Relaxed structures from a DFT study of Sc on W's site at the 1/2⟨111⟩ screw dislocation in W (Im-3m)

They can include metastable forms and reference structures, such as a clean host or a free molecule. Learned potentials proposed many of the starting structures, and made any amorphous part.

The defect in the dipole's cell (ScW692), relaxed in PBEsol with the first 510 atoms held:
693
Lattice="27.0911 -24.573 1.3645 27.0911 24.573 -1.3645 0 0 8.1959" pbc="T T T"
W 27.739 21.22 -1.048
W 14.846 12.286 -0.56
W 38.057 12.286 -0.622
W 18.725 10.058 -0.394
W 18.725 14.513 -0.394
W 34.188 14.516 -0.444
W 18.73 5.598 -0.292
W 22.596 7.825 -0.271
W 30.321 7.82 -0.297
W 26.46 10.053 -0.285
W 22.595 12.285 -0.315
W 30.324 12.285 -0.341
W 26.46 14.517 -0.285
W 22.596 16.746 -0.27
W 30.321 16.75 -0.297
W 26.457 5.587 -0.202
W 26.457 18.983 -0.201
W 30.312 21.222 -0.164
W 18.73 1.13 -0.056
W 9.648 3.382 -0.082
W 22.593 3.359 -0.137
W 26.447 1.117 -0.048
W 26.448 23.455 -0.047
W 9.663 7.834 0.073
W 18.719 -3.354 0.215
W 14.889 -1.138 0.218
W 13.558 5.616 0.33
W 13.552 10.061 0.293
W 4.501 -1.111 0.377
W 50.966 -1.122 0.412
W 36.767 14.515 0.355
W 14.84 -5.6 0.491
W 8.349 1.134 0.536
W 17.436 7.83 0.506
W 17.432 12.285 0.46
W 32.9 12.285 0.502
W 32.897 16.749 0.546
W 38.052 -10.062 0.614
W 4.494 3.365 0.618
W 21.306 10.056 0.584
W 29.036 10.053 0.603
W 25.172 12.285 0.616
W 21.306 14.514 0.584
W 29.035 14.518 0.603
W 13.577 1.143 0.677
W 17.444 3.369 0.681
W 21.307 5.595 0.679
W 29.031 5.586 0.688
W 25.172 7.822 0.658
W 25.172 16.748 0.659
W 21.307 18.976 0.68
W 29.031 18.985 0.689
W 10.966 -7.831 0.756
W 10.956 -3.378 0.835
W 25.167 3.355 0.781
W 25.166 21.217 0.783
W 21.302 1.125 0.865
W 8.365 5.604 0.854
W 7.092 -5.594 1.009
W 29.011 -3.359 1.044
W 17.446 -1.116 1.026
W 25.157 -1.118 0.955
W 25.147 -18.984 1.107
W 25.147 -5.588 1.108
W 21.292 -3.351 1.072
W 12.257 3.415 1.137
W 12.257 7.837 1.137
W 32.874 -18.973 1.198
W 21.283 -16.751 1.203
W 29.008 -16.746 1.177
W 25.144 -14.517 1.191
W 21.28 -12.286 1.248
W 29.009 -12.286 1.222
W 25.144 -10.054 1.192
W 21.283 -7.821 1.204
W 29.009 -7.825 1.177
W 49.684 -3.36 1.23
W 7.067 -1.116 1.246
W 32.879 -14.514 1.3
W 32.879 -10.059 1.301
W 17.422 -5.593 1.263
W 16.141 10.059 1.327
W 35.477 12.286 1.317
W 16.141 14.512 1.328
W 17.416 -10.056 1.35
W 13.556 -3.378 1.437
W 3.211 1.126 1.408
W 16.149 5.603 1.419
W 35.476 16.746 1.351
W 13.547 -12.287 1.528
W 36.758 -12.287 1.467
W 13.547 -7.831 1.515
W 20.017 7.828 1.501
W 23.884 10.054 1.53
W 31.611 10.053 1.461
W 20.015 12.285 1.454
W 27.748 12.285 1.518
W 23.884 14.516 1.531
W 31.611 14.518 1.461
W 20.017 16.743 1.502
W 10.935 1.141 1.594
W 7.069 3.37 1.591
W 23.882 5.591 1.617
W 27.747 7.82 1.56
W 27.747 16.75 1.561
W 23.882 18.98 1.618
W 31.605 18.983 1.552
W 40.643 -10.062 1.658
W 16.163 1.133 1.737
W 20.019 3.365 1.655
W 27.739 3.351 1.683
W 27.739 21.22 1.684
W 9.673 -5.6 1.781
W 23.876 1.121 1.778
W 27.728 -23.452 1.859
W 20.012 -1.111 1.896
W 27.729 -1.121 1.861
W 10.956 5.617 1.943
W 23.865 -21.221 1.955
W 27.721 -18.98 2.021
W 27.722 -5.591 2.021
W 23.865 -3.352 1.955
W 23.857 -16.751 2.078
W 31.587 -16.744 2.137
W 27.72 -14.516 2.108
W 23.856 -12.286 2.12
W 27.72 -10.055 2.108
W 23.857 -7.821 2.079
W 31.587 -7.828 2.138
W 19.999 -5.588 2.088
W 5.793 -3.355 2.058
W 16.145 -3.365 2.138
W 9.624 -1.138 2.056
W 38.057 12.286 2.11
W 19.993 -14.518 2.177
W 31.589 -12.286 2.185
W 19.993 -10.054 2.177
W 1.929 -1.114 2.218
W 14.85 7.834 2.201
W 14.846 12.286 2.172
W 35.463 -14.513 2.311
W 16.127 -12.286 2.321
W 35.463 -10.06 2.311
W 16.128 -7.826 2.288
W 5.783 1.13 2.329
W 52.247 1.117 2.321
W 18.725 10.058 2.338
W 18.725 14.513 2.338
W 34.188 14.516 2.288
W 14.865 3.382 2.354
W 18.73 5.598 2.44
W 30.321 7.82 2.435
W 26.46 10.053 2.447
W 22.595 12.285 2.417
W 30.324 12.285 2.391
W 26.46 14.517 2.447
W 30.321 16.75 2.435
W 39.348 -12.287 2.501
W 12.256 -10.059 2.502
W 12.257 -5.603 2.502
W 12.258 -1.144 2.499
W 26.457 5.587 2.53
W 22.596 7.825 2.461
W 22.596 16.746 2.462
W 26.457 18.983 2.531
W 9.648 3.382 2.65
W 22.593 3.359 2.595
W 30.312 21.222 2.568
W 18.73 1.13 2.676
W 26.447 1.117 2.684
W 26.448 23.455 2.685
W 22.584 -1.114 2.787
W 9.663 7.834 2.805
W 26.437 -21.217 2.856
W 8.368 -3.366 2.867
W 18.719 -3.354 2.947
W 26.438 -3.355 2.857
W 22.573 -18.986 2.95
W 30.297 -18.976 2.959
W 26.432 -16.749 2.979
W 22.568 -14.518 3.035
W 26.432 -12.285 3.023
W 22.568 -10.053 3.035
W 26.432 -7.823 2.98
W 22.573 -5.587 2.95
W 30.297 -5.596 2.959
W 14.889 -1.138 2.95
W 13.552 10.061 3.025
W 34.168 -16.743 3.132
W 30.298 -14.515 3.054
W 18.704 -12.286 3.137
W 30.298 -10.057 3.055
W 18.707 -7.823 3.093
W 4.501 -1.111 3.109
W 50.966 -1.122 3.144
W 13.558 5.616 3.062
W 36.767 14.515 3.087
W 34.172 -12.286 3.178
W 14.84 -5.6 3.223
W 17.436 7.83 3.238
W 17.432 12.285 3.192
W 32.9 12.285 3.234
W 38.052 -14.512 3.345
W 14.837 -10.058 3.283
W 38.052 -10.062 3.346
W 8.349 1.134 3.268
W 21.306 10.056 3.316
W 29.036 10.053 3.335
W 25.172 12.285 3.348
W 21.306 14.514 3.316
W 29.035 14.518 3.335
W 32.897 16.749 3.278
W 13.577 1.143 3.409
W 4.494 3.365 3.35
W 17.444 3.369 3.413
W 21.307 5.595 3.411
W 29.031 5.586 3.42
W 25.172 7.822 3.39
W 25.172 16.748 3.391
W 21.307 18.976 3.412
W 29.031 18.985 3.421
W 10.966 -7.831 3.488
W 25.167 3.355 3.513
W 25.166 21.217 3.515
W 10.956 -3.378 3.567
W 21.302 1.125 3.597
W 8.365 5.604 3.586
W 7.092 -5.594 3.741
W 25.157 -1.118 3.687
W 29.011 -21.213 3.774
W 25.147 -18.984 3.839
W 25.147 -5.588 3.84
W 21.292 -3.351 3.804
W 29.011 -3.359 3.776
W 17.446 -1.116 3.758
W 32.874 -18.973 3.93
W 21.283 -16.751 3.935
W 29.008 -16.746 3.909
W 25.144 -14.517 3.923
W 25.144 -10.054 3.924
W 21.283 -7.821 3.936
W 29.009 -7.825 3.909
W 12.257 3.415 3.869
W 12.257 7.837 3.869
W 32.879 -14.514 4.032
W 21.28 -12.286 3.98
W 29.009 -12.286 3.954
W 32.879 -10.059 4.033
W 17.422 -5.593 3.995
W 49.684 -3.36 3.962
W 7.067 -1.116 3.978
W 35.477 12.286 4.049
W 17.416 -10.056 4.082
W 3.211 1.126 4.14
W 16.141 10.059 4.059
W 16.141 14.512 4.06
W 35.476 16.746 4.083
W 36.758 -12.287 4.199
W 13.547 -7.831 4.247
W 13.556 -3.378 4.169
W 16.149 5.603 4.151
W 20.017 7.828 4.233
W 31.611 10.053 4.193
W 20.015 12.285 4.186
W 31.611 14.518 4.193
W 20.017 16.743 4.234
W 13.547 -12.287 4.26
W 10.935 1.141 4.326
W 7.069 3.37 4.323
W 23.882 5.591 4.349
W 27.747 7.82 4.292
W 23.884 10.054 4.262
W 27.748 12.285 4.25
W 23.884 14.516 4.263
W 27.747 16.75 4.293
W 31.605 18.983 4.283
W 40.643 -10.062 4.39
W 20.019 3.365 4.387
W 27.739 3.351 4.415
W 23.882 18.98 4.35
W 27.739 21.22 4.416
W 9.673 -5.6 4.513
W 16.163 1.133 4.469
W 23.876 1.121 4.51
W 27.728 -23.452 4.591
W 20.012 -1.111 4.628
W 27.729 -1.121 4.593
W 23.865 -21.221 4.687
W 23.865 -3.352 4.687
W 10.956 5.617 4.675
W 27.721 -18.98 4.753
W 23.857 -16.751 4.81
W 27.72 -14.516 4.84
W 27.72 -10.055 4.84
W 23.857 -7.821 4.811
W 19.999 -5.588 4.82
W 27.722 -5.591 4.753
W 5.793 -3.355 4.79
W 9.624 -1.138 4.788
W 38.057 12.286 4.842
W 31.587 -16.744 4.869
W 19.993 -14.518 4.909
W 23.856 -12.286 4.852
W 31.589 -12.286 4.917
W 19.993 -10.054 4.909
W 31.587 -7.828 4.87
W 16.145 -3.365 4.87
W 14.85 7.834 4.933
W 14.846 12.286 4.904
W 35.463 -14.513 5.043
W 35.463 -10.06 5.043
W 16.128 -7.827 5.02
W 1.929 -1.114 4.95
W 34.188 14.516 5.02
W 16.127 -12.286 5.053
W 5.783 1.13 5.061
W 52.247 1.117 5.053
W 14.865 3.382 5.086
W 18.725 10.058 5.07
W 22.595 12.285 5.149
W 30.324 12.285 5.123
W 18.725 14.513 5.07
W 39.348 -12.287 5.233
W 12.256 -10.059 5.234
W 12.257 -5.603 5.234
W 12.258 -1.144 5.231
W 18.73 5.598 5.172
W 22.596 7.825 5.193
W 30.321 7.82 5.167
W 26.46 10.053 5.179
W 26.46 14.517 5.179
W 22.596 16.746 5.194
W 30.321 16.75 5.167
W 22.593 3.359 5.327
W 26.457 5.587 5.262
W 26.457 18.983 5.263
W 30.312 21.222 5.3
W 18.73 1.13 5.408
W 26.447 1.117 5.416
W 9.648 3.382 5.382
W 26.448 23.455 5.417
W 22.584 -1.114 5.519
W 9.663 7.834 5.537
W 26.437 -21.217 5.588
W 8.368 -3.366 5.599
W 26.438 -3.355 5.589
W 22.573 -18.986 5.682
W 30.297 -18.976 5.691
W 26.432 -16.749 5.711
W 26.432 -7.823 5.712
W 22.573 -5.587 5.682
W 30.297 -5.596 5.691
W 18.719 -3.354 5.679
W 14.889 -1.138 5.682
W 22.568 -14.518 5.767
W 30.298 -14.515 5.786
W 26.432 -12.285 5.755
W 22.568 -10.053 5.767
W 30.298 -10.057 5.786
W 18.707 -7.823 5.825
W 4.501 -1.111 5.841
W 13.558 5.616 5.794
W 13.552 10.061 5.757
W 36.767 14.515 5.819
W 34.168 -16.743 5.864
W 18.704 -12.286 5.869
W 34.172 -12.286 5.91
W 50.966 -1.122 5.876
W 17.432 12.285 5.924
W 14.837 -10.058 6.015
W 14.84 -5.6 5.955
W 8.349 1.134 6
W 17.436 7.83 5.97
W 21.306 10.056 6.048
W 32.9 12.285 5.966
W 21.306 14.514 6.048
W 32.897 16.749 6.01
W 38.052 -14.512 6.077
W 38.052 -10.062 6.078
W 13.577 1.143 6.141
W 4.494 3.365 6.082
W 17.444 3.369 6.145
W 21.307 5.595 6.143
W 25.172 7.822 6.122
W 29.036 10.053 6.067
W 25.172 12.285 6.08
W 29.035 14.518 6.067
W 25.172 16.748 6.123
W 21.307 18.976 6.144
W 10.966 -7.831 6.22
W 25.167 3.355 6.245
W 29.031 5.586 6.152
W 29.031 18.985 6.153
W 25.166 21.217 6.247
W 10.956 -3.378 6.299
W 21.302 1.125 6.329
W 8.365 5.604 6.318
W 25.157 -1.118 6.419
W 29.011 -21.213 6.506
W 7.092 -5.594 6.473
W 21.292 -3.351 6.536
W 29.011 -3.359 6.508
W 17.446 -1.116 6.49
W 25.147 -18.984 6.571
W 29.008 -16.746 6.641
W 29.009 -7.825 6.641
W 25.147 -5.588 6.572
W 12.257 3.415 6.601
W 12.257 7.837 6.601
W 32.874 -18.973 6.662
W 21.283 -16.751 6.667
W 25.144 -14.517 6.655
W 21.28 -12.286 6.712
W 29.009 -12.286 6.686
W 25.144 -10.054 6.655
W 21.283 -7.821 6.668
W 17.422 -5.593 6.727
W 49.684 -3.36 6.693
W 7.067 -1.116 6.71
W 32.879 -14.514 6.764
W 17.416 -10.056 6.814
W 32.879 -10.059 6.765
W 16.141 10.059 6.791
W 35.477 12.286 6.781
W 16.141 14.512 6.792
W 35.476 16.746 6.815
W 36.758 -12.287 6.931
W 13.556 -3.378 6.901
W 3.211 1.126 6.872
W 16.149 5.603 6.883
W 31.611 10.053 6.925
W 20.015 12.285 6.918
W 31.611 14.518 6.926
W 13.547 -12.287 6.992
W 13.547 -7.831 6.979
W 20.017 7.828 6.965
W 27.747 7.82 7.024
W 23.884 10.054 6.994
W 27.748 12.285 6.982
W 23.884 14.516 6.995
W 20.017 16.743 6.966
W 27.747 16.75 7.025
W 31.605 18.983 7.016
W 40.643 -10.062 7.122
W 10.935 1.141 7.058
W 7.069 3.37 7.055
W 20.019 3.365 7.119
W 27.739 3.351 7.147
W 23.882 5.591 7.081
W 23.882 18.98 7.082
W 9.673 -5.6 7.245
W 16.163 1.133 7.201
W 23.876 1.121 7.242
W 27.728 -23.452 7.323
W 27.729 -1.121 7.325
W 23.865 -21.221 7.419
W 23.865 -3.352 7.419
W 20.012 -1.111 7.36
W 10.956 5.617 7.407
W 27.721 -18.98 7.485
W 23.857 -16.751 7.542
W 23.857 -7.821 7.543
W 27.722 -5.591 7.485
W 5.793 -3.355 7.522
W 9.624 -1.138 7.52
W 31.587 -16.744 7.601
W 19.993 -14.518 7.641
W 27.72 -14.516 7.572
W 23.856 -12.286 7.584
W 31.589 -12.286 7.649
W 19.993 -10.054 7.641
W 27.72 -10.055 7.572
W 31.587 -7.828 7.602
W 19.999 -5.588 7.552
W 16.145 -3.365 7.602
W 1.929 -1.114 7.682
W 14.85 7.834 7.665
W 35.463 -14.513 7.775
W 16.127 -12.286 7.785
W 35.463 -10.06 7.775
W 16.128 -7.827 7.752
W 5.783 1.13 7.793
W 52.247 1.117 7.785
W 14.865 3.382 7.819
W 39.348 -12.287 7.966
W 12.256 -10.059 7.966
W 12.257 -5.603 7.966
W 12.258 -1.144 7.963
W 26.437 -21.217 8.32
W 8.368 -3.366 8.331
W 26.438 -3.355 8.321
W 22.584 -1.114 8.251
W 22.573 -18.986 8.414
W 30.297 -18.976 8.423
W 26.432 -16.749 8.443
W 26.432 -7.823 8.444
W 22.573 -5.587 8.414
W 30.297 -5.596 8.423
W 22.568 -14.518 8.499
W 30.298 -14.515 8.518
W 26.432 -12.285 8.487
W 22.568 -10.053 8.499
W 30.298 -10.057 8.519
W 34.168 -16.743 8.596
W 18.704 -12.286 8.601
W 34.172 -12.286 8.642
W 18.707 -7.823 8.557
W 14.837 -10.058 8.748
W 38.052 -14.512 8.809
W 29.011 -21.213 9.238
W 34.188 10.056 -0.443
W 30.311 3.351 -0.162
W 44.514 5.594 -0.105
W 40.668 3.393 0.055
W 34.156 -3.373 0.229
W 38.013 -1.163 0.226
W 40.638 7.832 0.151
W 47.111 -3.367 0.288
W 43.261 -1.14 0.359
W 36.763 5.605 0.413
W 36.767 10.059 0.356
W 47.103 1.11 0.528
W 32.897 7.823 0.547
W 38.045 -5.62 0.577
W 36.672 1.136 0.699
W 32.883 3.352 0.697
W 47.091 5.589 0.722
W 41.941 -7.836 0.834
W 43.248 3.373 0.765
W 29.018 1.113 0.854
W 43.219 7.827 0.921
W 41.96 -3.386 0.99
W 32.872 -1.132 0.969
W 45.822 -5.602 1.073
Sc 39.348 1.134 1.134
W 39.348 5.61 1.137
W 39.348 10.06 1.137
W 32.873 -5.6 1.2
W 36.735 -3.385 1.284
W 45.823 -1.132 1.305
W 17.417 -14.515 1.351
W 36.754 -7.836 1.439
W 49.677 1.113 1.42
W 35.477 7.826 1.353
W 35.447 3.372 1.509
W 42.024 1.136 1.576
W 45.813 3.353 1.578
W 31.605 5.588 1.553
W 40.65 -5.621 1.696
W 31.592 1.111 1.747
W 44.527 -7.832 1.871
W 35.435 -1.139 1.916
W 41.933 5.605 1.861
W 41.929 10.059 1.919
W 31.584 -3.366 1.986
W 44.539 -3.373 2.045
W 40.683 -1.161 2.047
W 38.057 7.832 2.123
W 35.454 -5.604 2.22
W 48.394 -1.128 2.229
W 38.028 3.393 2.218
W 34.187 10.057 2.289
W 44.533 1.112 2.382
W 48.384 3.351 2.436
W 34.181 5.593 2.38
W 39.347 -7.839 2.502
W 39.345 -3.425 2.504
W 34.149 1.112 2.628
W 30.312 3.35 2.57
W 44.515 5.595 2.628
W 43.241 -5.606 2.785
W 30.302 -1.126 2.777
W 40.641 3.378 2.796
W 40.639 7.834 2.882
W 34.158 -3.371 2.961
W 47.111 -3.366 3.02
W 38.028 -1.145 2.958
W 18.708 -16.749 3.092
W 34.168 -7.831 3.135
W 43.264 -1.145 3.1
W 36.765 5.602 3.147
W 36.766 10.06 3.087
W 38.045 -5.618 3.308
W 47.108 1.11 3.26
W 32.897 7.823 3.279
W 36.713 1.14 3.429
W 32.882 3.354 3.43
W 43.238 3.37 3.503
W 47.091 5.589 3.454
W 41.942 -7.836 3.567
W 29.02 1.113 3.586
W 41.961 -3.387 3.722
W 32.871 -1.132 3.702
W 43.22 7.829 3.655
W 45.822 -5.603 3.806
W 32.873 -5.6 3.932
W 39.319 1.153 3.94
W 39.35 5.615 3.872
W 39.348 10.059 3.87
W 36.737 -3.383 4.016
W 45.822 -1.13 4.035
W 17.417 -14.516 4.082
W 35.475 7.83 4.084
W 36.754 -7.835 4.171
W 49.675 1.114 4.152
W 35.455 3.364 4.242
W 41.971 1.134 4.301
W 45.811 3.352 4.308
W 31.605 5.588 4.286
W 40.649 -5.619 4.428
W 31.589 1.11 4.481
W 44.528 -7.833 4.603
W 35.437 -1.136 4.645
W 41.933 5.605 4.588
W 41.929 10.06 4.65
W 31.585 -3.365 4.719
W 44.539 -3.374 4.779
W 40.675 -1.153 4.768
W 38.041 3.397 4.939
W 38.056 7.834 4.854
W 35.455 -5.604 4.952
W 48.395 -1.128 4.962
W 34.188 10.056 5.021
W 44.535 1.114 5.115
W 34.182 5.594 5.111
W 39.347 -7.84 5.234
W 39.348 -3.421 5.234
W 48.384 3.351 5.169
W 30.311 3.351 5.301
W 34.16 1.114 5.356
W 44.514 5.595 5.36
W 43.24 -5.605 5.517
W 30.3 -1.127 5.508
W 40.655 3.397 5.53
W 40.64 7.834 5.617
W 34.157 -3.374 5.692
W 38.021 -1.155 5.701
W 18.708 -16.749 5.823
W 47.11 -3.365 5.752
W 43.259 -1.137 5.825
W 36.767 10.06 5.82
W 34.167 -7.832 5.866
W 36.763 5.604 5.882
W 38.046 -5.619 6.042
W 47.106 1.11 5.99
W 32.896 7.823 6.012
W 36.725 1.134 6.17
W 32.884 3.351 6.163
W 43.241 3.365 6.228
W 47.091 5.589 6.185
W 41.942 -7.836 6.298
W 29.02 1.113 6.319
W 32.874 -1.13 6.435
W 43.221 7.83 6.386
W 45.822 -5.602 6.538
W 41.958 -3.383 6.453
W 39.377 1.152 6.524
W 39.345 5.615 6.598
W 39.348 10.059 6.601
W 32.873 -5.601 6.664
W 36.734 -3.387 6.748
W 17.417 -14.516 6.814
W 45.824 -1.132 6.768
W 35.476 7.828 6.816
W 36.753 -7.836 6.902
W 49.675 1.114 6.884
W 41.982 1.14 7.042
W 35.457 3.37 6.967
W 45.813 3.354 7.041
W 31.605 5.587 7.017
W 40.65 -5.619 7.161
W 31.588 1.111 7.21
W 44.527 -7.832 7.334
W 41.93 5.602 7.324
W 31.584 -3.366 7.449
W 35.432 -1.145 7.37
W 41.929 10.06 7.383
W 44.537 -3.372 7.51
W 40.668 -1.143 7.511
W 38.056 7.834 7.588
W 35.453 -5.605 7.684
W 48.394 -1.127 7.694
W 38.055 3.378 7.673
W 44.547 1.113 7.844
W 34.181 5.594 7.843
W 48.384 3.351 7.901
W 39.348 -7.839 7.966
W 39.35 -3.425 7.964
W 34.162 1.112 8.09
W 43.241 -5.605 8.249
W 30.301 -1.127 8.241
W 18.708 -16.749 8.556
W 34.168 -7.831 8.598
